Relaxed crystal structures

Pd4HgSb12 (Im-3), relaxed in r2SCAN+rVV10:
{"group": "Im-3", "cell": {"a": 9.493}, "sites": [["Pd", "8c", 0.25, 0.25, 0.25], ["Hg", "2a", 0, 0, 0], ["Sb", "24g", 0, 0.1539, 0.3451]]}

PdSbS (Pca21), relaxed in r2SCAN+rVV10:
{"group": "Pca2_1", "cell": {"a": 6.214, "b": 6.177, "c": 6.276}, "sites": [["Pd", "4a", 0.9927, 0.2639, 0], ["Sb", "4a", 0.6157, 0.8647, 0.6171], ["S", "4a", 0.3837, 0.6325, 0.3891]]}

PdPtSb2Se2 (P21), relaxed in r2SCAN+rVV10:
{"group": "P2_1", "cell": {"a": 6.349, "b": 6.382, "c": 6.365, "beta": 90.45}, "sites": [["Pd", "2a", 0.2541, 0, 0.9998], ["Pt", "2a", 0.7501, 0.0009, 0.5006], ["Sb", "2a", 0.8687, 0.6201, 0.6189], ["Sb", "2a", 0.1306, 0.6212, 0.1161], ["Se", "2a", 0.6251, 0.3786, 0.3772], ["Se", "2a", 0.3702, 0.3825, 0.875]]}

PdPtBi2Sb2 (P21), relaxed in r2SCAN:
{"group": "P2_1", "cell": {"a": 6.649, "b": 6.658, "c": 6.649, "beta": 90.61}, "sites": [["Pd", "2a", 0.2379, 0, 0.0102], ["Pt", "2a", 0.7635, -0.0005, 0.5098], ["Sb", "2a", 0.8801, 0.6292, 0.6242], ["Sb", "2a", 0.1225, 0.6312, 0.1248], ["Bi", "2a", 0.6226, 0.375, 0.3699], ["Bi", "2a", 0.3736, 0.372, 0.87]]}

PdPtSb2Se2 (Pca21), relaxed in r2SCAN+rVV10:
{"group": "Pca2_1", "cell": {"a": 6.38, "b": 12.72, "c": 6.352}, "sites": [["Pt", "4a", -0.003, 0.12, 0], ["Pd", "4a", 0.4995, 0.3712, 0.0147], ["Se", "4a", 0.1209, 0.0623, 0.6171], ["Sb", "4a", 0.879, 0.1834, 0.3787], ["Se", "4a", 0.382, 0.3069, 0.3926], ["Sb", "4a", 0.618, 0.4349, 0.6334]]}
